Relaxed point defects in LiSiGa3MgTe2Se6 (P1)

Each is one defect in a periodic cell, named by the atoms that it adds and removes. Nearby atoms may have rearranged, and its site needn't be the most stable one. Unless it was free, the lattice is the bulk crystal's, which may come from another functional.

One interstitial Te atom (Ga12Li4Mg4Se24Si4Te9, charge -2), loosely relaxed in r2SCAN+rVV10:
57
Lattice="11.8281 0.0038 -0.0017 5.6338 0.0224 10.6947 5.7694 -11.5344 0.0006" pbc="T T T"
Li 5.929 -5.862 0.039
Li 0.051 -0.019 0.036
Si 8.788 -8.642 0.149
Si 14.923 -8.522 0.129
Si 3.043 -2.722 0.103
Si 9.112 -2.622 0.182
Se 10.126 -7.23 1.38
Te 13.438 -10.04 1.474
Se 16.142 -7.17 1.507
Te 7.591 -4.169 1.488
Te 13.453 -4.215 1.524
Se 4.324 -1.365 1.45
Se 10.244 -1.186 1.558
Te 7.529 -10.203 1.675
Ga 11.651 -8.552 2.665
Ga 5.866 -2.752 2.725
Ga 11.74 -2.669 2.75
Ga 5.831 -8.584 2.779
Se 10.198 -4.312 3.677
Se 7.361 -7.023 3.857
Se 13.017 -7.023 3.882
Se 4.574 -4.371 3.934
Se 10.318 -10.132 3.954
Se 7.287 -1.212 3.964
Se 13.194 -1.164 3.97
Se 16.168 -9.978 4.078
Ga 11.621 -5.517 5.205
Mg 8.729 -8.631 5.336
Mg 14.659 -2.971 5.283
Mg 8.771 -2.864 5.278
Ga 11.747 -11.362 5.449
Ga 17.606 -11.346 5.449
Ga 6.028 -5.737 5.425
Mg 14.612 -8.341 5.529
Se 12.502 -3.697 6.438
Te 14.639 -5.644 6.708
Se 19.02 -10.005 6.905
Se 12.99 -9.898 6.907
Te 10.415 -7.063 6.936
Se 7.241 -4.203 6.876
Te 4.547 -1.405 6.939
Te 10.357 -1.293 6.99
Te 16.833 -7.405 7.122
Ga 20.498 -11.39 8.234
Ga 14.437 -11.313 8.22
Ga 8.716 -5.569 8.229
Ga 13.38 -4.743 8.957
Se 7.327 -1.457 9.419
Se 10.055 -9.808 9.471
Se 19.224 -7.176 9.526
Se 13.334 -1.411 9.462
Se 15.85 -9.91 9.563
Se 13.068 -7.481 9.572
Se 10.062 -4.047 9.564
Se 15.966 -3.926 9.61
Li 17.302 -5.773 10.634
Li 11.583 -0.053 10.684

One interstitial Te atom (Ga12Li4Mg4Se24Si4Te9, charge -1, atomic moments summing to 0.6 μB), loosely relaxed in r2SCAN+rVV10:
57
Lattice="11.8281 0.0038 -0.0017 5.6338 0.0224 10.6947 5.7694 -11.5344 0.0006" pbc="T T T"
Li 0.037 -0.02 0.003
Si 14.881 -8.511 0.138
Li 5.817 -5.838 0.064
Si 3.061 -2.717 0.101
Si 8.808 -8.578 0.152
Si 9.072 -2.588 0.178
Se 10.114 -7.171 1.394
Te 7.571 -4.159 1.439
Se 4.333 -1.346 1.434
Te 13.408 -10.038 1.482
Se 16.093 -7.161 1.532
Te 13.47 -4.218 1.521
Se 10.255 -1.204 1.544
Te 7.51 -10.161 1.607
Ga 11.63 -8.537 2.672
Ga 5.872 -2.714 2.729
Ga 5.816 -8.571 2.764
Ga 11.748 -2.685 2.756
Se 7.379 -7.009 3.785
Se 10.22 -4.288 3.764
Se 10.296 -10.138 3.932
Se 12.981 -7.008 3.91
Se 4.577 -4.326 3.942
Se 16.184 -10.047 4.012
Se 7.309 -1.198 3.969
Se 13.213 -1.225 4.009
Mg 8.711 -8.625 5.298
Ga 11.621 -5.501 5.311
Mg 8.769 -2.831 5.338
Ga 11.726 -11.363 5.434
Ga 17.617 -11.364 5.441
Mg 14.617 -8.448 5.438
Ga 6.074 -5.711 5.355
Mg 14.628 -2.994 5.39
Te 14.722 -5.752 6.645
Se 12.514 -3.766 6.718
Se 19.025 -10.005 6.882
Se 12.977 -9.894 6.891
Se 7.209 -4.2 6.88
Te 16.907 -7.471 6.993
Te 10.368 -7.085 6.951
Te 4.556 -1.395 6.963
Te 10.377 -1.267 7.027
Ga 20.504 -11.367 8.226
Ga 14.417 -11.302 8.218
Ga 8.672 -5.579 8.226
Ga 13.745 -4.995 8.924
Se 7.331 -1.46 9.422
Se 10.03 -9.789 9.492
Se 15.818 -9.833 9.521
Se 19.178 -7.185 9.517
Se 10.044 -4.052 9.534
Se 13.329 -1.378 9.458
Se 13.021 -7.396 9.575
Se 15.955 -3.944 9.616
Li 17.356 -5.771 10.683
Li 11.55 0.003 10.652

One interstitial Li atom (Ga12Li5Mg4Se24Si4Te8, charge +1), relaxed in r2SCAN+rVV10:
57
Lattice="11.8281 0.0038 -0.0017 5.6338 0.0224 10.6947 5.7694 -11.5344 0.0006" pbc="T T T"
Li 5.844 -5.821 0.021
Si 8.927 -8.491 0.102
Si 14.809 -8.491 0.127
Li 11.753 -5.804 0.069
Si 3.06 -2.765 0.099
Si 8.996 -2.752 0.122
Te 7.324 -9.97 1.37
Se 4.466 -1.444 1.376
Te 13.414 -10.033 1.538
Se 10.127 -7.149 1.513
Se 16.051 -7.118 1.485
Te 7.595 -4.296 1.517
Se 10.225 -1.372 1.489
Te 13.505 -4.249 1.558
Ga 11.713 -8.493 2.751
Ga 17.549 -8.483 2.815
Ga 5.911 -2.808 2.812
Ga 11.723 -2.787 2.751
Li 3.052 -0.039 2.892
Se 16.188 -10.108 3.989
Se 7.211 -7.007 4.006
Se 13.123 -6.993 4.02
Se 4.464 -4.339 3.995
Se 10.355 -4.345 4.004
Se 7.295 -1.223 4.009
Se 10.342 -9.99 4.124
Se 13.128 -1.319 4.129
Mg 14.574 -8.628 5.405
Mg 8.75 -2.863 5.406
Ga 11.741 -11.416 5.52
Ga 17.578 -11.336 5.521
Mg 8.635 -8.564 5.488
Ga 5.872 -5.622 5.482
Ga 11.779 -5.611 5.489
Mg 14.682 -2.93 5.451
Se 7.158 -4.2 6.946
Se 13.005 -9.971 6.972
Se 18.893 -9.955 6.98
Te 16.286 -7.127 7.032
Se 13.072 -4.209 6.978
Te 10.382 -7.106 7.078
Te 4.518 -1.357 7.052
Te 10.442 -1.359 7.059
Ga 14.492 -11.366 8.266
Ga 20.382 -11.362 8.264
Ga 8.629 -5.593 8.267
Ga 14.583 -5.59 8.26
Se 9.935 -9.81 9.51
Se 15.884 -9.829 9.535
Se 13.214 -7.207 9.458
Se 19.085 -7.2 9.483
Se 10.038 -4.067 9.519
Se 15.98 -4.06 9.532
Se 7.353 -1.455 9.474
Se 13.274 -1.478 9.458
Li 17.37 -0.081 10.615
Li 11.625 0.021 10.659

One interstitial Mg atom (Ga12Li4Mg5Se24Si4Te8, charge +2), loosely relaxed in r2SCAN+rVV10:
57
Lattice="11.8281 0.0038 -0.0017 5.6338 0.0224 10.6947 5.7694 -11.5344 0.0006" pbc="T T T"
Li 11.789 -0.008 0.004
Si 8.88 -8.487 0.121
Si 14.762 -8.516 0.069
Si 3.06 -2.675 0.075
Si 8.918 -2.673 0.131
Li 5.858 0 0.084
Te 13.198 -4.137 1.295
Se 4.395 -7.204 1.352
Te 7.487 -10.04 1.514
Se 10.109 -7.098 1.488
Te 7.538 -4.23 1.55
Se 4.219 -1.353 1.532
Se 10.166 -1.296 1.483
Te 13.41 -9.99 1.565
Ga 11.609 -8.53 2.715
Ga 5.844 -2.671 2.729
Mg 14.76 -5.729 2.828
Ga 11.635 -2.652 2.839
Ga 5.834 -8.574 2.854
Se 10.256 -10.065 3.998
Se 16.178 -10.073 4
Se 7.188 -6.946 4.012
Se 10.307 -4.313 3.983
Se 7.236 -1.184 4.018
Se 13.158 -1.198 3.997
Se 13.035 -7.06 4.158
Se 4.455 -4.175 4.162
Mg 8.65 -8.595 5.41
Mg 8.687 -2.823 5.399
Ga 17.591 -11.354 5.489
Ga 11.666 -11.335 5.491
Mg 14.597 -8.695 5.502
Ga 11.688 -5.497 5.546
Mg 14.557 -2.717 5.528
Ga 5.876 -5.647 5.559
Se 18.873 -9.922 6.94
Se 12.952 -9.941 6.991
Se 7.125 -4.167 6.98
Se 13.001 -4.13 7.001
Te 10.4 -1.328 7.029
Te 10.345 -7.091 7.062
Te 16.232 -7.087 7.083
Te 4.505 -1.297 7.086
Ga 14.478 -11.317 8.26
Ga 20.337 -11.321 8.26
Ga 8.626 -5.559 8.259
Ga 14.487 -5.55 8.271
Se 7.335 -1.405 9.443
Se 9.93 -9.792 9.498
Se 15.874 -9.791 9.539
Se 13.158 -7.213 9.458
Se 19.079 -7.178 9.466
Se 10.017 -4.028 9.542
Se 15.863 -3.985 9.502
Se 13.193 -1.385 9.49
Li 17.199 -5.861 10.538
Li 11.551 -5.687 10.649

One interstitial Mg atom (Ga12Li4Mg5Se24Si4Te8, charge +1, atomic moments summing to 0.6 μB), loosely relaxed in r2SCAN+rVV10:
57
Lattice="11.8281 0.0038 -0.0017 5.6338 0.0224 10.6947 5.7694 -11.5344 0.0006" pbc="T T T"
Li 11.786 -0.006 -0.002
Li 11.644 -11.52 0.065
Si 14.764 -8.537 0.075
Si 8.828 -8.444 0.104
Si 8.946 -2.7 0.13
Si 3.054 -2.649 0.059
Se 4.395 -7.208 1.345
Te 13.212 -4.128 1.3
Te 7.475 -10.033 1.503
Se 10.027 -7.051 1.457
Se 4.206 -1.317 1.473
Se 10.178 -1.298 1.477
Te 13.446 -10.016 1.56
Te 7.599 -4.25 1.555
Ga 11.548 -8.55 2.707
Ga 5.885 -2.629 2.735
Mg 14.762 -5.743 2.845
Ga 11.643 -2.651 2.843
Ga 5.826 -8.574 2.857
Se 10.201 -10.157 4.01
Se 16.169 -10.069 4.021
Se 7.178 -6.958 4.035
Se 10.326 -4.308 4.005
Se 13.166 -1.194 4.009
Se 7.327 -1.128 4.044
Se 13.05 -7.051 4.163
Se 4.443 -4.198 4.152
Mg 8.652 -8.63 5.4
Mg 8.71 -2.808 5.416
Ga 11.675 -11.35 5.485
Ga 17.589 -11.353 5.502
Mg 14.596 -8.661 5.518
Ga 11.73 -5.496 5.549
Mg 14.568 -2.745 5.519
Ga 5.834 -5.658 5.559
Se 12.937 -9.929 6.99
Se 18.878 -9.931 6.958
Te 10.329 -7.083 7.029
Se 7.12 -4.172 6.952
Se 13.001 -4.115 7.028
Te 16.251 -7.105 7.141
Te 4.523 -1.324 7.086
Te 10.408 -1.308 7.072
Ga 8.613 -5.562 8.245
Ga 14.449 -11.302 8.269
Ga 20.358 -11.341 8.258
Ga 14.488 -5.549 8.282
Se 13.101 -7.206 9.408
Se 7.298 -1.416 9.41
Se 9.944 -9.79 9.478
Se 19.083 -7.182 9.471
Se 10 -4.029 9.53
Se 15.898 -3.989 9.484
Se 13.216 -1.403 9.495
Se 15.835 -9.774 9.555
Li 17.2 -5.869 10.553
Li 11.556 -5.659 10.662

One interstitial Ga atom (Ga13Li4Mg4Se24Si4Te8, charge +3), loosely relaxed in r2SCAN+rVV10:
57
Lattice="11.8281 0.0038 -0.0017 5.6338 0.0224 10.6947 5.7694 -11.5344 0.0006" pbc="T T T"
Li 5.76 -11.4 0.081
Li 5.82 -5.76 0.081
Si 3.03 -2.638 0.146
Li 5.915 -0.165 0.12
Si 8.877 -8.42 0.151
Si 14.783 -8.416 0.308
Ga 11.773 -5.619 0.257
Si 9.005 -2.696 0.273
Se 10.206 -7.027 1.55
Se 10.261 -1.297 1.547
Te 13.344 -9.984 1.581
Te 7.531 -9.907 1.626
Se 16.025 -7.02 1.603
Te 7.555 -4.227 1.609
Se 4.223 -1.341 1.595
Te 13.445 -4.193 1.682
Ga 5.739 -8.445 2.849
Ga 5.826 -2.686 2.848
Ga 11.709 -8.48 2.929
Ga 11.682 -2.645 2.955
Se 16.191 -10.066 4.007
Se 10.253 -10.029 4.049
Se 7.257 -1.129 4.031
Se 7.194 -6.931 4.057
Se 13.089 -6.907 4.099
Se 10.316 -4.267 4.094
Se 4.416 -4.242 4.051
Se 13.197 -1.167 4.08
Mg 14.506 -8.655 5.359
Mg 8.687 -8.518 5.434
Mg 8.686 -2.748 5.441
Ga 17.557 -11.353 5.504
Ga 11.683 -11.318 5.524
Ga 5.88 -5.51 5.473
Mg 14.656 -2.776 5.506
Ga 11.747 -5.525 5.584
Se 19.008 -10.003 6.917
Te 16.172 -7.034 6.911
Se 12.963 -9.901 7.01
Se 7.067 -4.067 6.998
Te 10.319 -7.03 7.15
Se 13.072 -4.125 7.058
Te 4.56 -1.304 7.129
Te 10.431 -1.301 7.115
Ga 8.639 -5.378 8.218
Ga 14.41 -11.355 8.261
Ga 14.523 -5.592 8.282
Ga 20.445 -11.344 8.361
Li 17.594 -8.698 8.452
Se 13.165 -7.181 9.491
Se 13.333 -1.486 9.518
Se 7.261 -1.403 9.526
Se 21.691 -9.638 9.581
Se 19.041 -6.974 9.627
Se 16.019 -4.075 9.587
Se 10.008 -3.976 9.612
Se 15.8 -9.902 9.695

One interstitial Ga atom (Ga13Li4Mg4Se24Si4Te8, charge +1), relaxed in r2SCAN+rVV10:
57
Lattice="11.8281 0.0038 -0.0017 5.6338 0.0224 10.6947 5.7694 -11.5344 0.0006" pbc="T T T"
Si 2.982 -2.763 0.019
Si 14.838 -8.479 0.098
Si 8.939 -2.734 0.073
Li 11.818 -0.017 0.066
Si 8.931 -8.513 0.171
Se 4.451 -1.439 1.22
Se 10.17 -1.379 1.449
Te 13.437 -9.99 1.532
Se 10.155 -7.082 1.484
Se 16.088 -7.123 1.455
Te 7.559 -4.285 1.484
Te 13.456 -4.257 1.496
Te 7.519 -10.051 1.595
Ga 11.805 -8.36 2.703
Ga 11.597 -2.868 2.693
Ga 5.757 -8.514 2.772
Ga 5.857 -2.806 2.772
Ga 3.748 -0.801 3.722
Se 16.172 -10.086 3.963
Se 7.163 -6.962 3.986
Se 13.192 -6.889 4.017
Se 10.272 -4.411 3.998
Se 4.385 -4.314 3.986
Se 7.253 -1.207 3.981
Se 10.458 -9.861 4.108
Se 12.946 -1.399 4.104
Mg 14.598 -8.589 5.376
Mg 8.612 -8.539 5.404
Mg 8.711 -2.855 5.379
Ga 17.522 -11.328 5.507
Ga 5.81 -5.599 5.462
Ga 11.754 -5.609 5.489
Mg 14.637 -2.904 5.525
Ga 11.793 -11.352 5.564
Se 18.927 -9.973 6.914
Se 7.123 -4.195 6.921
Se 13.047 -9.9 6.983
Te 10.359 -7.136 7.049
Te 16.277 -7.117 7.049
Se 13.019 -4.22 7.013
Te 10.391 -1.345 7.048
Te 4.567 -1.335 7.103
Ga 8.596 -5.618 8.205
Ga 14.499 -11.324 8.285
Ga 20.411 -11.339 8.263
Ga 14.518 -5.638 8.278
Se 19.085 -7.237 9.439
Se 7.298 -1.403 9.434
Se 13.241 -1.436 9.41
Se 9.981 -9.815 9.528
Se 15.897 -9.792 9.543
Se 13.18 -7.258 9.522
Se 9.972 -4.068 9.458
Se 15.912 -4.049 9.481
Li 17.437 -11.435 10.635
Li 11.444 -5.766 10.672
Li 17.376 -5.771 10.653

One interstitial Ga atom (Ga13Li4Mg4Se24Si4Te8, charge +2, atomic moments summing to 0.6 μB), relaxed in r2SCAN+rVV10:
57
Lattice="11.8281 0.0038 -0.0017 5.6338 0.0224 10.6947 5.7694 -11.5344 0.0006" pbc="T T T"
Ga 11.716 -5.638 0.011
Li 5.827 -5.751 0.118
Li 17.624 -11.523 0.15
Si 14.934 -8.513 0.246
Si 8.871 -8.402 0.2
Si 3.033 -2.688 0.165
Si 8.871 -2.585 0.24
Li 5.86 -0.035 0.207
Te 13.397 -9.966 1.578
Te 7.517 -9.926 1.639
Se 16.083 -7.079 1.592
Se 10.174 -7.032 1.573
Te 7.53 -4.184 1.602
Te 13.413 -4.228 1.63
Se 4.212 -1.352 1.599
Se 10.19 -1.274 1.57
Ga 5.769 -8.452 2.887
Ga 11.736 -8.449 2.876
Ga 5.8 -2.695 2.864
Ga 11.644 -2.693 2.879
Se 10.301 -10.021 4.023
Se 13.142 -1.191 4.038
Se 16.187 -10.031 4.06
Se 7.207 -6.914 4.08
Se 13.127 -6.898 4.077
Se 4.414 -4.276 4.06
Se 10.295 -4.298 4.076
Se 7.247 -1.163 4.059
Mg 14.509 -8.616 5.418
Mg 8.718 -8.525 5.402
Ga 17.56 -11.363 5.506
Ga 11.683 -11.316 5.529
Ga 5.876 -5.518 5.515
Ga 11.758 -5.539 5.547
Mg 8.69 -2.783 5.457
Mg 14.621 -2.787 5.451
Se 19.028 -9.994 6.895
Se 12.96 -9.904 7.027
Te 16.145 -6.977 6.999
Se 7.111 -4.117 7.042
Se 13.016 -4.09 7.021
Te 10.372 -7.068 7.119
Te 4.52 -1.317 7.08
Te 10.416 -1.304 7.118
Ga 8.692 -5.463 8.247
Ga 14.412 -11.349 8.284
Ga 14.475 -5.48 8.328
Ga 20.443 -11.34 8.358
Li 17.624 -8.662 8.478
Se 13.169 -7.145 9.525
Se 7.288 -1.423 9.533
Se 13.189 -1.324 9.537
Se 10.031 -9.794 9.582
Se 19.233 -7.105 9.62
Se 10.04 -3.988 9.61
Se 15.854 -3.862 9.557
Se 15.792 -9.865 9.694

One interstitial Si atom (Ga12Li4Mg4Se24Si5Te8, charge +4), loosely relaxed in r2SCAN+rVV10:
57
Lattice="11.8281 0.0038 -0.0017 5.6338 0.0224 10.6947 5.7694 -11.5344 0.0006" pbc="T T T"
Si 14.701 -8.525 0.015
Li 5.866 -0.036 0.038
Si 8.872 -8.505 0.112
Si 8.978 -2.699 0.113
Te 13.274 -4.253 1.315
Te 7.434 -10.026 1.493
Te 13.457 -10.047 1.542
Se 10.115 -7.101 1.469
Se 16.097 -7.11 1.475
Te 7.592 -4.27 1.525
Se 4.195 -1.38 1.498
Se 10.253 -1.353 1.47
Ga 11.63 -8.578 2.577
Ga 5.875 -2.683 2.586
Si 14.736 -5.703 2.774
Ga 5.867 -8.6 2.948
Ga 11.639 -2.662 2.926
Se 16.195 -10.122 3.995
Se 10.319 -10.033 3.952
Se 7.225 -6.944 4
Se 4.32 -4.352 4.048
Se 10.323 -4.365 3.969
Se 7.203 -1.263 3.979
Se 13.205 -1.212 3.986
Se 13.225 -6.938 4.053
Ga 11.688 -11.35 5.442
Mg 8.691 -8.619 5.388
Mg 8.691 -2.851 5.377
Ga 17.617 -11.39 5.504
Mg 14.671 -8.738 5.515
Ga 5.88 -5.773 5.587
Ga 11.741 -5.412 5.578
Mg 14.54 -2.722 5.552
Se 18.911 -9.941 6.926
Se 7.097 -4.193 6.926
Se 12.953 -9.957 6.953
Te 10.438 -7.127 6.999
Te 10.411 -1.368 7.026
Te 16.245 -7.148 7.146
Se 13.035 -4.104 7.074
Te 4.553 -1.307 7.053
Ga 8.659 -5.592 8.149
Ga 14.462 -11.363 8.234
Ga 20.393 -11.312 8.254
Ga 14.522 -5.563 8.313
Se 19.084 -7.195 9.375
Se 7.319 -1.505 9.419
Se 15.84 -9.837 9.538
Se 9.984 -9.73 9.511
Se 13.153 -7.22 9.464
Se 10.058 -4.087 9.469
Se 15.952 -3.993 9.501
Se 13.261 -1.387 9.492
Li 17.203 -5.95 10.485
Li 11.557 -5.694 10.666
Si 8.767 -2.696 10.688
Li 17.447 -0.012 10.66

One interstitial Si atom (Ga12Li4Mg4Se24Si5Te8, charge +3, atomic moments summing to 0.6 μB), loosely relaxed in r2SCAN+rVV10:
57
Lattice="11.8281 0.0038 -0.0017 5.6338 0.0224 10.6947 5.7694 -11.5344 0.0006" pbc="T T T"
Si 14.672 -8.513 0.033
Li 5.933 -5.713 0.01
Si 3.178 -2.724 0.041
Si 8.84 -8.501 0.09
Si 9.007 -2.717 0.098
Se 16.082 -7.124 1.436
Te 13.352 -4.266 1.367
Te 7.411 -10.021 1.478
Te 13.398 -10.048 1.516
Se 10.073 -7.141 1.476
Te 7.606 -4.228 1.533
Se 10.281 -1.37 1.455
Se 4.27 -1.342 1.478
Ga 11.527 -8.654 2.633
Ga 5.972 -2.583 2.647
Ga 17.637 -8.569 2.89
Ga 11.689 -2.696 2.893
Si 14.778 -5.738 2.962
Se 10.216 -10.154 3.976
Se 16.177 -10.116 3.986
Se 7.2 -6.954 3.98
Se 10.336 -4.357 3.967
Se 13.206 -1.211 3.993
Se 7.321 -1.147 4.011
Se 12.995 -7.133 4.051
Se 4.528 -4.123 4.056
Mg 8.647 -8.63 5.377
Mg 8.728 -2.838 5.382
Ga 11.684 -11.356 5.478
Ga 17.608 -11.379 5.489
Mg 14.595 -8.735 5.474
Ga 5.886 -5.662 5.52
Ga 11.729 -5.52 5.531
Mg 14.6 -2.716 5.531
Se 18.89 -9.944 6.938
Se 7.133 -4.174 6.934
Se 12.942 -9.954 6.99
Te 10.371 -7.136 7.007
Te 16.233 -7.11 7.019
Se 13.055 -4.158 6.975
Te 10.432 -1.358 7.039
Te 4.561 -1.313 7.103
Ga 14.463 -11.367 8.242
Ga 8.647 -5.583 8.188
Ga 20.381 -11.316 8.255
Ga 14.531 -5.574 8.27
Se 13.14 -7.197 9.441
Se 19.05 -7.18 9.389
Se 15.83 -9.802 9.505
Se 9.943 -9.742 9.528
Se 10.083 -4.092 9.484
Se 15.963 -4.034 9.49
Se 7.356 -1.512 9.461
Se 13.275 -1.428 9.465
Li 17.212 -5.94 10.569
Li 17.445 -0.016 10.643
Li 11.514 -0.001 10.656

Se in place of one Li atom (Ga12Li3Mg4Se25Si4Te8, charge +1), relaxed in r2SCAN+rVV10:
56
Lattice="11.8281 0.0038 -0.0017 5.6338 0.0224 10.6947 5.7694 -11.5344 0.0006" pbc="T T T"
Li 5.916 -0.017 0.003
Si 14.725 -8.331 0.123
Li 11.692 -5.751 0.12
Si 8.955 -2.809 0.114
Si 3.114 -2.733 0.084
Se 16.998 -10.958 0.377
Te 7.449 -10.03 1.467
Te 13.429 -9.993 1.482
Se 10.069 -7.212 1.477
Se 16.09 -7.083 1.472
Te 7.512 -4.322 1.481
Te 13.528 -4.261 1.508
Se 4.356 -1.379 1.456
Se 10.061 -1.548 1.704
Ga 5.848 -2.764 2.749
Ga 11.666 -8.548 2.76
Ga 17.55 -8.482 2.822
Ga 11.833 -2.814 2.807
Se 10.24 -10.114 3.944
Se 16.198 -10.095 4.008
Se 7.213 -6.988 3.989
Se 13.096 -7.033 3.994
Se 10.384 -4.367 3.983
Se 4.448 -4.321 3.976
Se 7.269 -1.216 3.962
Se 13.207 -1.211 3.996
Mg 8.757 -2.847 5.332
Ga 11.678 -11.406 5.427
Mg 8.656 -8.624 5.368
Mg 14.558 -8.638 5.406
Mg 14.659 -2.853 5.377
Ga 17.611 -11.393 5.474
Ga 5.866 -5.585 5.451
Ga 11.787 -5.63 5.468
Se 12.969 -10.003 6.919
Se 18.92 -9.96 6.939
Se 13.077 -4.201 6.931
Se 7.142 -4.135 6.898
Te 10.293 -7.089 7.014
Te 16.294 -7.113 6.994
Te 4.566 -1.382 7.043
Te 10.442 -1.38 7.02
Ga 14.445 -11.431 8.226
Ga 20.413 -11.4 8.16
Ga 14.59 -5.578 8.209
Ga 8.598 -5.514 8.229
Se 9.904 -9.505 9.321
Se 15.894 -9.846 9.419
Se 13.196 -7.226 9.379
Se 19.011 -7.091 9.456
Se 10.065 -4.068 9.486
Se 15.972 -4.048 9.507
Se 13.316 -1.403 9.491
Se 7.366 -1.42 9.557
Li 11.475 -5.811 10.64
Si 14.581 -8.489 10.663

Se in place of one Li atom (Ga12Li3Mg4Se25Si4Te8, charge +3), relaxed in r2SCAN+rVV10:
56
Lattice="11.8281 0.0038 -0.0017 5.6338 0.0224 10.6947 5.7694 -11.5344 0.0006" pbc="T T T"
Li 5.871 -5.787 0.031
Li 11.663 -5.816 0.05
Li 5.904 -0.03 0.014
Si 14.732 -8.39 0.211
Si 3.125 -2.772 0.199
Te 7.458 -10.092 1.54
Te 13.392 -10.021 1.534
Se 10.016 -7.212 1.499
Se 16.073 -7.081 1.506
Te 13.458 -4.272 1.515
Te 7.646 -4.164 1.533
Se 10.191 -1.379 1.525
Se 4.316 -1.344 1.502
Ga 11.644 -8.523 2.776
Ga 5.838 -2.721 2.793
Ga 17.472 -8.489 2.872
Ga 11.84 -2.789 2.874
Se 10.204 -10.084 3.946
Se 7.196 -7.004 3.948
Se 16.153 -10.137 4
Se 13.066 -6.981 3.973
Se 4.455 -4.323 3.963
Se 10.343 -4.317 3.989
Se 7.284 -1.196 3.986
Se 13.215 -1.202 4.038
Ga 11.664 -11.371 5.421
Mg 8.645 -8.589 5.399
Mg 14.529 -8.598 5.362
Ga 5.845 -5.613 5.448
Mg 8.713 -2.852 5.388
Mg 14.665 -2.885 5.404
Ga 17.606 -11.37 5.494
Ga 11.762 -5.607 5.474
Se 12.922 -9.924 6.912
Se 18.886 -9.915 6.95
Se 7.131 -4.193 6.93
Se 13.041 -4.185 6.944
Te 10.317 -7.097 7.042
Te 16.27 -7.13 7.001
Te 10.423 -1.366 7.037
Te 4.55 -1.345 7.037
Ga 20.386 -11.351 8.143
Ga 14.482 -11.292 8.123
Ga 14.551 -5.587 8.188
Ga 8.609 -5.562 8.261
Se 9.91 -9.625 9.445
Se 13.149 -7.212 9.412
Se 7.433 -1.51 9.408
Se 13.266 -1.382 9.415
Se 15.876 -9.832 9.466
Se 19.062 -7.196 9.462
Se 10.04 -4.027 9.518
Se 15.968 -4.042 9.453
Se 23.184 -11.461 10.663
Si 14.544 -8.465 10.671
Si 14.596 -2.713 10.671

Se in place of one Li atom (Ga12Li3Mg4Se25Si4Te8, charge -1), loosely relaxed in r2SCAN+rVV10:
56
Lattice="11.8281 0.0038 -0.0017 5.6338 0.0224 10.6947 5.7694 -11.5344 0.0006" pbc="T T T"
Li 11.642 -11.512 0.013
Li 11.778 -5.661 0.005
Si 14.779 -8.457 0.083
Si 8.932 -8.446 0.091
Si 8.573 -2.748 0.138
Se 11.484 -1.22 0.898
Te 7.458 -10.033 1.277
Se 10.165 -7.028 1.424
Te 13.751 -4.367 1.434
Se 4.3 -1.383 1.412
Te 13.304 -9.923 1.497
Se 16.052 -7.151 1.476
Te 7.273 -4.391 1.507
Se 9.326 -1.407 1.825
Ga 5.794 -8.599 2.648
Ga 12.269 -2.63 2.672
Ga 11.623 -8.426 2.754
Ga 5.668 -2.804 2.787
Se 10.602 -4.109 3.782
Se 10.22 -10.04 3.937
Se 16.245 -10.114 3.957
Se 7.159 -7.053 3.962
Se 13.142 -6.98 3.972
Se 7.051 -1.244 4.028
Se 4.338 -4.346 4.085
Se 13.488 -1.127 4.134
Mg 8.793 -2.805 5.116
Ga 17.69 -11.369 5.446
Mg 8.615 -8.626 5.38
Mg 14.636 -8.603 5.355
Ga 5.877 -5.611 5.438
Ga 11.804 -5.522 5.353
Ga 11.586 -11.292 5.497
Mg 14.735 -2.806 5.592
Se 7.264 -4.158 6.774
Se 13.024 -9.926 6.887
Te 10.383 -7.087 6.899
Se 13.038 -4.169 6.938
Te 10.38 -1.331 6.88
Se 18.898 -9.931 6.973
Te 16.272 -7.028 7.051
Te 4.572 -1.27 7.186
Ga 8.689 -5.557 8.141
Ga 14.506 -11.334 8.213
Ga 20.347 -11.325 8.348
Ga 14.533 -5.505 8.288
Se 10.161 -4.065 9.349
Se 13.04 -1.438 9.327
Se 13.202 -7.189 9.401
Se 19.118 -7.116 9.402
Se 7.438 -1.472 9.405
Se 15.902 -9.77 9.46
Se 21.744 -9.861 9.642
Se 15.798 -3.904 9.642
Li 11.353 -5.905 10.592
Si 8.821 -2.758 10.672

Se in place of one Li atom (Ga12Li3Mg4Se25Si4Te8, charge -3), loosely relaxed in r2SCAN+rVV10:
56
Lattice="11.8281 0.0038 -0.0017 5.6338 0.0224 10.6947 5.7694 -11.5344 0.0006" pbc="T T T"
Li 11.679 -5.661 0.006
Li 11.668 -11.474 0.053
Si 8.916 -8.562 0.066
Si 14.789 -8.328 0.059
Si 9.078 -2.443 0.375
Te 7.362 -10.072 1.269
Se 10.175 -7.148 1.397
Te 13.406 -4.092 1.403
Se 4.273 -1.35 1.402
Te 13.449 -9.94 1.484
Se 16.066 -7.012 1.457
Te 7.456 -4.265 1.48
Ga 5.838 -8.472 2.633
Ga 5.7 -2.819 2.697
Se 9.604 -1.653 2.666
Ga 11.699 -8.476 2.752
Ga 11.751 -2.659 2.839
Se 16.359 -10.021 3.947
Se 10.176 -9.942 3.944
Se 13.216 -7.056 4.001
Se 7.236 -6.996 3.976
Se 10.575 -4.518 3.991
Se 4.322 -4.374 3.967
Se 6.912 -1.214 4.032
Se 13.311 -1.204 3.989
Mg 8.799 -2.839 4.902
Mg 14.676 -8.679 5.34
Ga 5.853 -5.584 5.391
Mg 14.621 -2.861 5.423
Ga 11.462 -11.295 5.463
Ga 17.781 -11.305 5.464
Mg 8.562 -8.619 5.495
Ga 11.882 -5.714 5.516
Se 7.273 -4.128 6.7
Se 13.026 -9.982 6.825
Te 10.427 -1.367 6.759
Se 19.057 -10.097 7.04
Te 10.376 -7.14 7.048
Te 16.306 -7.087 6.986
Se 13.097 -4.239 6.977
Te 4.493 -1.379 7.004
Ga 14.594 -11.377 8.093
Ga 8.634 -5.519 8.137
Ga 14.592 -5.598 8.329
Ga 14.96 -0.057 8.808
Se 7.448 -1.347 9.312
Se 15.937 -9.79 9.409
Se 9.942 -9.469 9.425
Se 13.201 -7.261 9.417
Se 10.046 -4.032 9.429
Se 19.031 -7.002 9.452
Se 15.826 -4.023 9.594
Se 13.141 -1.44 9.622
Li 11.472 -5.769 10.623
Se 16.434 -0.994 10.615
Si 8.704 -2.632 10.658
